Relaxed structures from a DFT study of O on Se's site beside a vacancy of Se across the layer in free-standing monolayer 2H-MoSe2

They can include metastable forms and reference structures, such as a clean host or a free molecule. Learned potentials proposed many of the starting structures, and made any amorphous part.

A slab (Mo36OSe70, charge +1, net moment 1 μB), relaxed in HSE06:
107
Lattice="19.6876 0 0 -9.8438 17.05 0 0 0 19" pbc="T T F"
Se 3.23 1.936 7.845
Se 16.429 1.887 7.82
Se -1.621 4.72 7.819
Se -8.266 16.128 7.847
Se 6.55 1.905 7.855
Se 9.841 1.896 7.861
Se 13.13 1.892 7.853
Se 1.646 4.692 7.866
Se 4.928 4.743 7.873
Se 8.207 4.738 7.861
Se 11.488 4.734 7.856
Se 14.775 4.731 7.863
Se -3.277 7.575 7.852
Se 0.008 7.552 7.874
Se 3.286 7.567 7.867
Se 6.567 7.579 7.867
Se 9.847 7.576 7.865
Se 13.129 7.575 7.856
Se -4.925 10.421 7.86
Se -1.639 10.414 7.861
Se 1.645 10.412 7.869
Se 4.927 10.417 7.874
Se 8.205 10.416 7.867
Se 11.485 10.416 7.861
Se -6.579 13.267 7.855
Se -3.292 13.267 7.857
Se 0 13.262 7.865
Se 3.291 13.262 7.869
Se 6.575 13.263 7.868
Se 9.841 13.253 7.874
Se -4.954 16.122 7.858
Se -1.651 16.11 7.858
Se 1.646 16.104 7.862
Se 4.948 16.109 7.876
Se 8.246 16.121 7.868
O -0.028 1.912 8.923
Mo 0.006 0.046 9.502
Mo 3.22 0.035 9.495
Mo 6.544 0.015 9.504
Mo 9.84 0.001 9.508
Mo 13.134 0.009 9.511
Mo 16.458 0.018 9.514
Mo 1.606 2.815 9.499
Mo 4.907 2.841 9.515
Mo 8.195 2.844 9.51
Mo 11.491 2.841 9.508
Mo 14.78 2.823 9.503
Mo 17.989 2.874 9.494
Mo 0.011 5.63 9.513
Mo -3.258 5.68 9.502
Mo 3.28 5.673 9.523
Mo 6.572 5.685 9.518
Mo 9.85 5.679 9.512
Mo 13.129 5.681 9.506
Mo -4.918 8.52 9.507
Mo -1.643 8.513 9.51
Mo 1.648 8.512 9.519
Mo 4.925 8.516 9.521
Mo 8.206 8.523 9.518
Mo 11.492 8.522 9.512
Mo -3.284 11.37 9.508
Mo 0 11.362 9.513
Mo 3.284 11.365 9.52
Mo 6.572 11.369 9.522
Mo 9.847 11.358 9.518
Mo 13.119 11.373 9.51
Mo -8.211 14.222 9.516
Mo -4.944 14.218 9.504
Mo -1.651 14.214 9.507
Mo 1.645 14.211 9.514
Mo 4.937 14.209 9.52
Mo 8.211 14.215 9.525
Se 14.778 4.73 11.144
Se -4.96 16.125 11.142
Se 3.226 1.916 11.158
Se 6.552 1.897 11.162
Se 9.843 1.895 11.157
Se 13.134 1.898 11.161
Se 16.442 1.911 11.181
Se -1.636 4.697 11.179
Se 1.638 4.675 11.162
Se 4.933 4.736 11.165
Se 8.212 4.733 11.166
Se 11.493 4.733 11.161
Se -3.279 7.568 11.16
Se 0.002 7.55 11.155
Se 3.284 7.569 11.175
Se 6.57 7.576 11.172
Se 9.852 7.573 11.163
Se 13.133 7.572 11.161
Se -4.922 10.42 11.156
Se -1.644 10.414 11.159
Se 1.639 10.414 11.167
Se 4.926 10.417 11.169
Se 8.208 10.414 11.172
Se 11.492 10.414 11.166
Se -6.57 13.269 11.163
Se -3.294 13.27 11.154
Se -0.006 13.265 11.157
Se 3.285 13.265 11.167
Se 6.571 13.263 11.176
Se 9.85 13.252 11.166
Se -8.248 16.141 11.158
Se -1.655 16.11 11.154
Se 1.644 16.109 11.16
Se 4.947 16.115 11.157
Se 8.255 16.136 11.164

A slab (Mo36OSe70), relaxed in HSE06:
107
Lattice="19.6876 0 0 -9.8438 17.05 0 0 0 19" pbc="T T F"
Se 4.9 4.722 7.846
Se 8.195 4.731 7.846
Se 11.492 4.731 7.845
Se 14.788 4.723 7.843
Se 6.555 7.572 7.846
Se 9.844 7.577 7.843
Se 13.132 7.573 7.845
Se 8.203 10.427 7.846
Se 11.484 10.427 7.845
Se 9.844 13.286 7.844
Se 3.16 1.9 7.861
Se 6.522 1.898 7.854
Se 9.843 1.896 7.851
Se 13.165 1.898 7.851
Se 16.528 1.899 7.858
Se -1.585 4.627 7.859
Se 1.585 4.626 7.862
Se -3.265 7.54 7.853
Se 0 7.534 7.86
Se 3.265 7.539 7.855
Se -4.924 10.417 7.852
Se -1.641 10.405 7.856
Se 1.64 10.404 7.856
Se 4.924 10.416 7.852
Se -6.586 13.293 7.853
Se -3.293 13.266 7.856
Se 0 13.259 7.856
Se 3.292 13.266 7.855
Se 6.587 13.292 7.852
Se -4.958 16.123 7.86
Se -1.652 16.108 7.856
Se 1.651 16.108 7.854
Se 4.958 16.122 7.857
Se -8.268 16.204 7.86
Se 8.271 16.204 7.859
Mo 3.231 0.028 9.513
Mo 6.539 0.007 9.502
Mo 9.844 0.003 9.499
Mo 13.149 0.008 9.499
Mo 16.457 0.028 9.51
Mo 0 0.214 9.501
Mo -1.454 2.734 9.5
Mo 1.455 2.733 9.502
Mo 4.865 2.843 9.501
Mo 8.187 2.84 9.496
Mo 11.501 2.84 9.494
Mo 14.823 2.843 9.497
Mo 0 5.622 9.513
Mo 3.254 5.63 9.501
Mo 16.433 5.632 9.499
Mo 6.549 5.675 9.495
Mo 9.844 5.68 9.492
Mo 13.138 5.675 9.493
Mo -4.913 8.509 9.496
Mo -1.637 8.499 9.502
Mo 1.636 8.499 9.502
Mo 4.913 8.509 9.497
Mo 8.201 8.525 9.493
Mo 11.486 8.525 9.492
Mo -6.571 11.38 9.496
Mo -3.285 11.364 9.5
Mo 0 11.358 9.502
Mo 3.284 11.363 9.499
Mo 6.57 11.38 9.495
Mo 9.844 11.381 9.494
Mo -4.941 14.223 9.502
Mo -1.647 14.211 9.502
Mo 1.647 14.211 9.501
Mo 4.941 14.224 9.499
Mo 8.234 14.256 9.498
Mo 11.453 14.256 9.499
O -0.001 1.894 10.623
Se 6.528 1.903 11.145
Se 9.845 1.899 11.141
Se 13.161 1.903 11.141
Se 4.904 4.724 11.148
Se 8.198 4.734 11.142
Se 11.491 4.733 11.141
Se 14.784 4.724 11.145
Se -3.272 7.541 11.144
Se 3.271 7.541 11.145
Se 6.558 7.572 11.143
Se 9.844 7.577 11.141
Se 13.129 7.571 11.142
Se -4.928 10.415 11.142
Se -1.643 10.406 11.147
Se 1.643 10.406 11.147
Se 4.927 10.416 11.142
Se 8.205 10.425 11.142
Se 11.482 10.425 11.142
Se -6.589 13.286 11.144
Se -3.293 13.264 11.147
Se 0 13.26 11.147
Se 3.294 13.265 11.146
Se 6.589 13.287 11.142
Se 9.843 13.282 11.146
Se -1.649 16.11 11.146
Se 1.651 16.11 11.145
Se 4.951 16.119 11.148
Se 3.171 1.915 11.157
Se 16.516 1.915 11.153
Se -1.606 4.627 11.155
Se 1.603 4.627 11.157
Se 0 7.543 11.151
Se -4.95 16.118 11.151
Se -8.278 16.187 11.155
Se 8.277 16.187 11.154

A slab (Mo36OSe70, charge -1, net moment 1 μB), relaxed in r2SCAN+rVV10:
107
Lattice="19.822 0 0 -9.911 17.1663 0 0 0 19" pbc="T T F"
Se 3.21 1.906 7.832
Se 6.575 1.912 7.84
Se 9.912 1.909 7.839
Se 13.249 1.912 7.842
Se 16.613 1.907 7.836
Se 4.933 4.753 7.839
Se 8.253 4.764 7.835
Se 11.571 4.764 7.836
Se 14.889 4.753 7.842
Se -3.287 7.585 7.839
Se 0 7.58 7.837
Se 3.288 7.585 7.837
Se 6.6 7.623 7.832
Se 9.912 7.63 7.831
Se 13.223 7.623 7.833
Se -4.956 10.488 7.831
Se -1.651 10.473 7.832
Se 1.652 10.473 7.831
Se 4.957 10.489 7.831
Se 8.26 10.504 7.825
Se 11.563 10.503 7.826
Se 0.001 13.349 7.832
Se -6.628 13.39 7.829
Se -3.31 13.355 7.831
Se 3.312 13.356 7.832
Se 6.629 13.39 7.83
Se 9.911 13.391 7.82
Se -4.979 16.231 7.836
Se -1.659 16.218 7.836
Se 1.661 16.218 7.837
Se 4.981 16.232 7.839
Se -8.317 16.333 7.828
Se 8.319 16.333 7.831
Se -1.611 4.633 7.865
Se 1.61 4.631 7.864
Mo 3.274 0.028 9.496
Mo 6.593 0.004 9.491
Mo 9.912 0 9.49
Mo 13.23 0.004 9.493
Mo 16.55 0.029 9.498
Mo 0.003 0.252 9.462
Mo -1.53 2.725 9.527
Mo 1.53 2.72 9.522
Mo 4.911 2.856 9.497
Mo 8.247 2.858 9.491
Mo 11.576 2.858 9.493
Mo 14.912 2.856 9.501
Mo 0 5.663 9.497
Mo 3.28 5.672 9.5
Mo 6.597 5.715 9.49
Mo 9.911 5.721 9.488
Mo 13.226 5.715 9.492
Mo 16.543 5.673 9.502
Mo -4.945 8.571 9.486
Mo -1.645 8.559 9.487
Mo 1.646 8.559 9.487
Mo 4.946 8.571 9.484
Mo 8.257 8.589 9.482
Mo 11.566 8.589 9.483
Mo -3.304 11.442 9.483
Mo 0.001 11.435 9.484
Mo 3.305 11.442 9.483
Mo -6.613 11.464 9.479
Mo 6.614 11.464 9.479
Mo 9.912 11.469 9.477
Mo -4.966 14.32 9.484
Mo -1.655 14.305 9.486
Mo 1.656 14.305 9.487
Mo 4.967 14.32 9.486
Mo -8.286 14.365 9.479
Mo 8.288 14.365 9.48
O 0 1.924 10.612
Se 6.582 1.909 11.146
Se 9.911 1.908 11.144
Se 13.24 1.909 11.149
Se 8.254 4.767 11.144
Se 11.568 4.767 11.146
Se -3.291 7.599 11.143
Se 0.001 7.59 11.141
Se 3.292 7.598 11.141
Se 6.602 7.63 11.139
Se 9.911 7.636 11.138
Se 13.22 7.631 11.141
Se -4.96 10.493 11.134
Se -1.652 10.477 11.137
Se 1.653 10.476 11.137
Se 4.96 10.492 11.133
Se 8.262 10.507 11.133
Se 11.561 10.508 11.133
Se 0 13.346 11.139
Se -6.633 13.386 11.131
Se -3.312 13.352 11.138
Se 3.313 13.352 11.138
Se 6.635 13.386 11.132
Se 9.912 13.388 11.133
Se -4.977 16.222 11.144
Se -1.658 16.213 11.143
Se 1.659 16.213 11.144
Se 4.979 16.222 11.146
Se -8.33 16.31 11.136
Se 8.332 16.31 11.137
Se 3.231 1.912 11.176
Se 16.591 1.912 11.18
Se -1.61 4.683 11.169
Se 1.612 4.681 11.166
Se 4.939 4.756 11.15
Se 14.883 4.757 11.154

A slab (Mo36OSe70, charge -1, net moment 3 μB), relaxed in r2SCAN+rVV10:
107
Lattice="19.822 0 0 -9.911 17.1663 0 0 0 19" pbc="T T F"
Se 3.219 1.92 7.833
Se 6.582 1.909 7.829
Se 9.912 1.908 7.83
Se 13.242 1.909 7.833
Se 16.603 1.92 7.837
Se -1.622 4.686 7.836
Se 1.622 4.687 7.833
Se 4.937 4.757 7.836
Se 8.254 4.764 7.828
Se 11.57 4.764 7.83
Se 14.886 4.756 7.84
Se -3.293 7.604 7.831
Se 0 7.602 7.833
Se 3.293 7.605 7.829
Se 6.602 7.625 7.828
Se 9.912 7.629 7.83
Se 13.221 7.624 7.83
Se -4.956 10.489 7.83
Se -1.652 10.482 7.826
Se 1.652 10.482 7.826
Se 4.957 10.49 7.83
Se 8.26 10.497 7.829
Se 11.562 10.497 7.829
Se -6.623 13.372 7.83
Se -3.31 13.354 7.826
Se 0.001 13.351 7.827
Se 3.312 13.355 7.828
Se 6.623 13.373 7.832
Se 9.911 13.373 7.839
Se -4.978 16.225 7.832
Se -1.658 16.216 7.826
Se 1.66 16.216 7.828
Se 4.979 16.226 7.836
Se -8.315 16.278 7.835
Se 8.314 16.279 7.837
Mo 3.273 0.017 9.488
Mo 6.597 0.002 9.483
Mo 13.225 0.002 9.486
Mo 16.55 0.017 9.492
Mo 0.001 0.077 9.521
Mo -1.585 2.822 9.521
Mo 1.585 2.821 9.518
Mo 4.923 2.852 9.488
Mo 8.249 2.857 9.483
Mo 11.574 2.858 9.485
Mo 14.9 2.852 9.493
Mo -3.279 5.697 9.492
Mo 0 5.685 9.488
Mo 3.28 5.696 9.489
Mo 6.6 5.717 9.484
Mo 9.911 5.718 9.484
Mo 13.223 5.717 9.487
Mo -4.947 8.574 9.484
Mo -1.649 8.571 9.484
Mo 1.65 8.571 9.483
Mo 4.948 8.574 9.482
Mo 8.256 8.584 9.483
Mo 11.566 8.584 9.484
Mo -3.302 11.444 9.481
Mo 0 11.44 9.481
Mo 3.303 11.444 9.482
Mo -6.61 11.454 9.484
Mo 6.611 11.454 9.484
Mo 9.911 11.452 9.486
Mo -8.268 14.337 9.491
Mo -4.963 14.312 9.483
Mo -1.654 14.306 9.48
Mo 1.655 14.306 9.482
Mo 4.964 14.312 9.486
Mo 8.269 14.337 9.492
Mo 0 17.164 9.482
O 0.001 1.907 10.373
Se 6.588 1.907 11.139
Se 9.91 1.906 11.135
Se 13.234 1.907 11.143
Se 4.941 4.759 11.138
Se 8.254 4.764 11.138
Se 11.567 4.764 11.14
Se 14.882 4.76 11.142
Se -3.294 7.612 11.142
Se 0.001 7.607 11.136
Se 3.295 7.611 11.14
Se 6.602 7.626 11.138
Se 9.911 7.628 11.137
Se 13.22 7.627 11.14
Se -4.955 10.49 11.135
Se -1.651 10.484 11.136
Se 1.652 10.484 11.136
Se 4.955 10.489 11.135
Se 8.259 10.495 11.14
Se 11.564 10.495 11.14
Se -6.617 13.367 11.141
Se -3.308 13.354 11.136
Se 0 13.35 11.135
Se 3.308 13.353 11.137
Se 6.618 13.366 11.143
Se 9.912 13.367 11.141
Se -4.973 16.223 11.136
Se -1.657 16.214 11.136
Se 1.656 16.214 11.138
Se 4.974 16.222 11.139
Se 3.253 1.905 11.169
Se 16.571 1.905 11.174
Se -1.623 4.725 11.172
Se 1.625 4.723 11.17
Se -8.282 16.258 11.171
Se 8.285 16.257 11.173

A slab (Mo36OSe70, charge -1, net moment 3 μB), relaxed in HSE06:
107
Lattice="19.6876 0 0 -9.8438 17.05 0 0 0 19" pbc="T T F"
Se 3.201 1.909 7.844
Se 6.537 1.898 7.837
Se 9.844 1.896 7.837
Se 13.15 1.898 7.838
Se 16.486 1.909 7.844
Se -1.614 4.658 7.844
Se 1.613 4.658 7.845
Se 4.904 4.726 7.846
Se 8.197 4.733 7.836
Se 11.491 4.733 7.836
Se 14.784 4.726 7.846
Se -3.272 7.554 7.837
Se 0 7.552 7.84
Se 3.272 7.554 7.837
Se 6.557 7.574 7.835
Se 9.844 7.578 7.837
Se 13.13 7.574 7.835
Se -4.923 10.418 7.836
Se -1.641 10.411 7.832
Se 1.641 10.411 7.833
Se 4.924 10.418 7.837
Se 8.204 10.426 7.836
Se 11.484 10.426 7.835
Se -6.578 13.281 7.837
Se -3.288 13.265 7.833
Se 0 13.261 7.832
Se 3.288 13.265 7.833
Se 6.578 13.281 7.838
Se 9.844 13.281 7.846
Se -4.943 16.115 7.84
Se -1.647 16.107 7.833
Se 1.647 16.107 7.833
Se 4.944 16.115 7.84
Se -8.257 16.165 7.845
Se 8.257 16.165 7.846
Mo 3.254 0.016 9.489
Mo 6.553 0.003 9.483
Mo 9.844 -0.001 9.48
Mo 13.134 0.003 9.484
Mo 16.433 0.017 9.49
Mo 0.001 0.071 9.527
Mo -1.58 2.806 9.525
Mo 1.58 2.805 9.525
Mo 4.893 2.834 9.492
Mo 8.193 2.839 9.483
Mo 11.495 2.84 9.483
Mo 14.795 2.834 9.492
Mo -3.26 5.661 9.492
Mo -0.001 5.651 9.489
Mo 3.26 5.661 9.492
Mo 6.557 5.68 9.485
Mo 9.844 5.68 9.483
Mo 13.131 5.68 9.486
Mo -4.915 8.517 9.483
Mo -1.639 8.515 9.483
Mo 1.639 8.515 9.483
Mo 4.915 8.517 9.483
Mo 8.2 8.527 9.483
Mo 11.488 8.527 9.483
Mo -6.566 11.376 9.483
Mo -3.28 11.367 9.48
Mo 0 11.363 9.479
Mo 3.28 11.367 9.48
Mo 6.566 11.376 9.483
Mo 9.844 11.373 9.486
Mo -8.212 14.237 9.492
Mo -4.929 14.214 9.483
Mo -1.643 14.21 9.479
Mo 1.644 14.21 9.48
Mo 4.93 14.215 9.484
Mo 8.212 14.237 9.492
O 0 1.896 10.371
Se 6.546 1.894 11.134
Se 9.844 1.894 11.127
Se 13.142 1.894 11.134
Se 4.91 4.729 11.133
Se 8.199 4.733 11.132
Se 11.488 4.733 11.132
Se 14.778 4.729 11.133
Se -3.273 7.563 11.134
Se 0 7.559 11.129
Se 3.273 7.563 11.134
Se 6.558 7.576 11.132
Se 9.844 7.578 11.13
Se 13.13 7.576 11.132
Se -4.921 10.42 11.127
Se -1.64 10.415 11.128
Se 1.64 10.415 11.128
Se 4.921 10.419 11.127
Se 8.202 10.424 11.132
Se 11.486 10.424 11.132
Se -6.571 13.275 11.134
Se -3.285 13.264 11.128
Se 0 13.261 11.126
Se 3.285 13.264 11.129
Se 6.571 13.275 11.135
Se 9.844 13.275 11.133
Se -4.938 16.112 11.13
Se -1.645 16.104 11.128
Se 1.645 16.104 11.129
Se 4.938 16.112 11.13
Se 3.237 1.892 11.167
Se 16.45 1.892 11.168
Se -1.616 4.699 11.167
Se 1.616 4.699 11.167
Se -8.222 16.142 11.167
Se 8.223 16.142 11.168

A slab (Mo36OSe70, charge -1, net moment 1 μB), relaxed in HSE06:
107
Lattice="19.6876 0 0 -9.8438 17.05 0 0 0 19" pbc="T T F"
Se 3.151 1.887 7.841
Se 6.519 1.895 7.837
Se 9.844 1.897 7.836
Se 13.169 1.902 7.843
Se 1.569 4.627 7.841
Se -1.592 4.655 7.845
Se 4.891 4.718 7.827
Se 8.193 4.731 7.831
Se 11.494 4.733 7.836
Se 14.79 4.725 7.846
Se -3.268 7.547 7.847
Se -0.003 7.547 7.845
Se 3.26 7.54 7.837
Se 6.553 7.571 7.831
Se 9.844 7.577 7.835
Se 13.133 7.574 7.84
Se -4.923 10.419 7.844
Se -1.641 10.41 7.842
Se 1.641 10.41 7.837
Se 4.924 10.418 7.836
Se 8.205 10.429 7.836
Se 11.485 10.428 7.839
Se -6.583 13.288 7.847
Se -3.29 13.265 7.842
Se 0.001 13.262 7.838
Se 3.295 13.269 7.836
Se 6.592 13.295 7.843
Se 9.846 13.288 7.846
Se -4.949 16.116 7.845
Se -1.649 16.107 7.837
Se 1.654 16.11 7.836
Se 4.961 16.125 7.841
Se -8.248 16.185 7.845
Se 16.539 1.926 7.872
Se 8.297 16.202 7.872
Mo 3.246 0.014 9.499
Mo 6.545 0.003 9.485
Mo 9.845 0.002 9.481
Mo 13.147 0.006 9.484
Mo 16.45 0.025 9.495
Mo 0.054 0.167 9.53
Mo 1.433 2.721 9.473
Mo -1.469 2.805 9.53
Mo 4.86 2.839 9.481
Mo 8.184 2.838 9.479
Mo 11.499 2.84 9.483
Mo 14.816 2.847 9.499
Mo -3.256 5.648 9.498
Mo -0.005 5.645 9.499
Mo 3.248 5.63 9.481
Mo 6.544 5.672 9.477
Mo 9.84 5.679 9.48
Mo 13.136 5.679 9.488
Mo -4.914 8.516 9.489
Mo -1.636 8.511 9.491
Mo 1.635 8.508 9.485
Mo 4.909 8.509 9.479
Mo 8.198 8.524 9.48
Mo 11.486 8.526 9.485
Mo -6.566 11.378 9.489
Mo -3.281 11.366 9.488
Mo 0.002 11.363 9.485
Mo 3.284 11.367 9.481
Mo 6.568 11.38 9.483
Mo 9.845 11.378 9.488
Mo -8.221 14.247 9.498
Mo -4.932 14.219 9.491
Mo -1.642 14.211 9.485
Mo 1.647 14.212 9.482
Mo 4.938 14.224 9.484
Mo 8.233 14.25 9.499
O -0.016 1.885 10.603
Se 3.167 1.909 11.134
Se 6.522 1.901 11.125
Se 9.84 1.898 11.125
Se 13.155 1.899 11.132
Se 1.596 4.63 11.134
Se 4.895 4.72 11.127
Se 8.19 4.731 11.125
Se 11.487 4.732 11.13
Se 14.782 4.728 11.142
Se 3.267 7.539 11.125
Se -3.271 7.556 11.138
Se 0.003 7.557 11.138
Se 6.552 7.569 11.125
Se 9.839 7.575 11.128
Se 13.128 7.575 11.135
Se -4.923 10.419 11.134
Se -1.638 10.414 11.135
Se 1.645 10.412 11.13
Se 4.923 10.414 11.125
Se 8.201 10.423 11.13
Se 11.483 10.424 11.135
Se -6.576 13.28 11.138
Se -3.285 13.266 11.135
Se 0.004 13.263 11.13
Se 3.292 13.266 11.128
Se 6.581 13.284 11.132
Se 9.845 13.278 11.142
Se -4.938 16.115 11.139
Se -1.645 16.11 11.13
Se 1.651 16.109 11.128
Se 4.951 16.119 11.132
Se 16.492 1.899 11.162
Se -1.611 4.676 11.173
Se -8.24 16.158 11.172
Se 8.25 16.174 11.162

A slab (Mo36OSe70, charge -2, net moment 2 μB), relaxed in r2SCAN+rVV10:
107
Lattice="19.822 0 0 -9.911 17.1663 0 0 0 19" pbc="T T F"
Se 3.181 1.914 7.845
Se 6.567 1.908 7.836
Se 9.912 1.907 7.833
Se 13.257 1.908 7.839
Se 16.641 1.914 7.848
Se -1.598 4.657 7.847
Se 1.597 4.657 7.846
Se 4.925 4.749 7.836
Se 14.898 4.749 7.84
Se 8.249 4.762 7.832
Se 11.574 4.762 7.833
Se -3.284 7.592 7.837
Se 0 7.596 7.836
Se 3.285 7.592 7.836
Se 6.598 7.622 7.832
Se 9.912 7.628 7.832
Se 13.225 7.621 7.833
Se -4.956 10.489 7.833
Se -1.651 10.48 7.828
Se 1.652 10.481 7.828
Se 4.957 10.49 7.833
Se 8.26 10.502 7.833
Se 11.562 10.501 7.833
Se -6.629 13.385 7.837
Se -3.311 13.355 7.829
Se 0.001 13.351 7.828
Se 3.312 13.356 7.83
Se 6.63 13.386 7.838
Se 9.911 13.387 7.839
Se -4.983 16.227 7.836
Se -1.659 16.216 7.828
Se 1.661 16.216 7.83
Se 4.984 16.228 7.839
Se -8.327 16.313 7.846
Se 8.328 16.314 7.849
Mo 3.273 0.016 9.496
Mo 16.549 0.017 9.499
Mo 0.002 0.177 9.52
Mo -1.498 2.772 9.521
Mo 1.498 2.771 9.518
Mo 4.903 2.855 9.494
Mo 8.244 2.855 9.484
Mo 11.578 2.855 9.486
Mo 14.919 2.855 9.498
Mo -3.273 5.678 9.497
Mo 0 5.686 9.496
Mo 3.273 5.678 9.495
Mo 6.592 5.712 9.486
Mo 9.911 5.717 9.485
Mo 13.231 5.712 9.489
Mo -4.943 8.572 9.485
Mo -1.644 8.571 9.486
Mo 1.644 8.571 9.485
Mo 4.944 8.571 9.484
Mo 8.256 8.584 9.485
Mo 11.567 8.584 9.485
Mo -3.302 11.444 9.482
Mo 0 11.44 9.482
Mo 3.302 11.444 9.483
Mo -6.61 11.459 9.485
Mo 6.611 11.459 9.486
Mo 9.911 11.461 9.488
Mo -4.961 14.316 9.486
Mo -1.654 14.306 9.482
Mo 1.655 14.306 9.483
Mo 4.962 14.317 9.488
Mo -8.281 14.352 9.497
Mo 8.282 14.352 9.498
Mo -3.317 17.164 9.486
Mo 0 17.163 9.483
Mo 3.317 17.164 9.488
O 0 1.908 10.607
Se 6.576 1.906 11.138
Se 9.911 1.906 11.135
Se 13.246 1.906 11.142
Se 4.931 4.753 11.145
Se 8.251 4.762 11.138
Se 11.571 4.762 11.139
Se 14.891 4.754 11.148
Se -3.287 7.602 11.14
Se 0.001 7.607 11.142
Se 3.288 7.601 11.138
Se 6.598 7.624 11.138
Se 9.911 7.628 11.137
Se 13.224 7.624 11.139
Se -4.954 10.49 11.135
Se -1.651 10.484 11.137
Se 1.651 10.484 11.137
Se 4.955 10.489 11.135
Se 8.258 10.499 11.139
Se 11.564 10.499 11.139
Se -6.622 13.378 11.14
Se -3.308 13.354 11.137
Se 0 13.35 11.136
Se 3.308 13.353 11.138
Se 6.623 13.377 11.141
Se 9.912 13.378 11.147
Se -4.974 16.223 11.142
Se -1.657 16.214 11.137
Se 1.657 16.214 11.139
Se 4.975 16.222 11.144
Se 3.223 1.904 11.168
Se 16.6 1.904 11.172
Se -1.608 4.699 11.17
Se 1.61 4.698 11.168
Se -8.296 16.283 11.17
Se 8.299 16.283 11.171

A slab (Mo36OSe70, charge -2), relaxed in r2SCAN+rVV10:
107
Lattice="19.822 0 0 -9.911 17.1663 0 0 0 19" pbc="T T F"
Se 3.238 1.878 7.8
Se 6.58 1.905 7.837
Se 9.913 1.906 7.837
Se 13.247 1.91 7.843
Se 16.608 1.915 7.839
Se 4.926 4.748 7.834
Se 8.25 4.762 7.829
Se 11.569 4.764 7.834
Se 14.884 4.753 7.847
Se -3.287 7.58 7.838
Se -0.004 7.566 7.833
Se 3.279 7.576 7.828
Se 6.596 7.624 7.823
Se 9.91 7.635 7.824
Se 13.222 7.625 7.831
Se -4.954 10.488 7.828
Se -1.65 10.465 7.827
Se 1.649 10.467 7.823
Se 4.953 10.489 7.821
Se 8.258 10.513 7.817
Se 11.563 10.513 7.82
Se -3.303 13.349 7.828
Se 0.002 13.344 7.828
Se -6.622 13.396 7.828
Se 3.308 13.355 7.824
Se 6.626 13.401 7.824
Se 9.91 13.416 7.818
Se -4.963 16.223 7.836
Se -1.653 16.213 7.834
Se 1.662 16.216 7.834
Se 4.979 16.236 7.838
Se -8.284 16.345 7.812
Se 8.329 16.364 7.842
Se -1.626 4.607 7.88
Se 1.601 4.584 7.884
Mo 0.057 0.309 9.435
Mo 3.31 0.03 9.499
Mo 13.226 0 9.493
Mo 16.525 0.047 9.504
Mo 1.559 2.627 9.516
Mo 4.917 2.849 9.493
Mo 8.249 2.857 9.487
Mo 11.572 2.858 9.491
Mo 14.9 2.859 9.508
Mo -0.018 5.655 9.495
Mo 3.276 5.665 9.496
Mo 6.594 5.714 9.481
Mo 9.907 5.723 9.482
Mo 13.219 5.718 9.492
Mo 16.533 5.672 9.509
Mo -4.945 8.572 9.483
Mo -1.644 8.554 9.484
Mo 1.642 8.552 9.478
Mo 4.938 8.569 9.473
Mo 8.253 8.595 9.472
Mo 11.563 8.596 9.476
Mo -3.299 11.437 9.48
Mo 0 11.43 9.478
Mo 3.301 11.439 9.474
Mo -6.61 11.468 9.474
Mo 6.608 11.469 9.469
Mo 9.91 11.481 9.468
Mo -4.952 14.314 9.485
Mo -1.649 14.299 9.485
Mo 1.654 14.301 9.483
Mo 4.959 14.32 9.481
Mo -8.276 14.377 9.477
Mo 8.278 14.377 9.481
Mo -3.308 17.162 9.491
Mo 0.003 17.162 9.489
Mo -1.561 2.715 9.567
O -0.008 1.937 10.63
Se 6.588 1.908 11.143
Se 9.91 1.906 11.141
Se 1.608 4.653 11.146
Se 4.936 4.754 11.142
Se 8.25 4.769 11.137
Se 11.561 4.77 11.142
Se -3.293 7.602 11.143
Se 0.002 7.58 11.137
Se 3.287 7.592 11.133
Se 6.598 7.632 11.127
Se 9.906 7.642 11.128
Se 13.215 7.637 11.136
Se -4.96 10.494 11.129
Se -1.649 10.471 11.133
Se 1.653 10.469 11.128
Se 4.957 10.49 11.122
Se 8.259 10.517 11.121
Se 11.557 10.517 11.125
Se -3.304 13.345 11.138
Se 0.004 13.339 11.135
Se 3.31 13.346 11.133
Se -6.63 13.391 11.128
Se 6.629 13.391 11.127
Se 9.911 13.405 11.123
Se -1.651 16.207 11.143
Se 1.658 16.207 11.143
Se 4.973 16.218 11.149
Se -8.318 16.313 11.131
Se 8.334 16.322 11.124
Se 3.256 1.906 11.186
Se 13.23 1.908 11.15
Se 16.559 1.907 11.2
Se -1.618 4.692 11.179
Se 14.872 4.762 11.16
Se -4.961 16.213 11.151
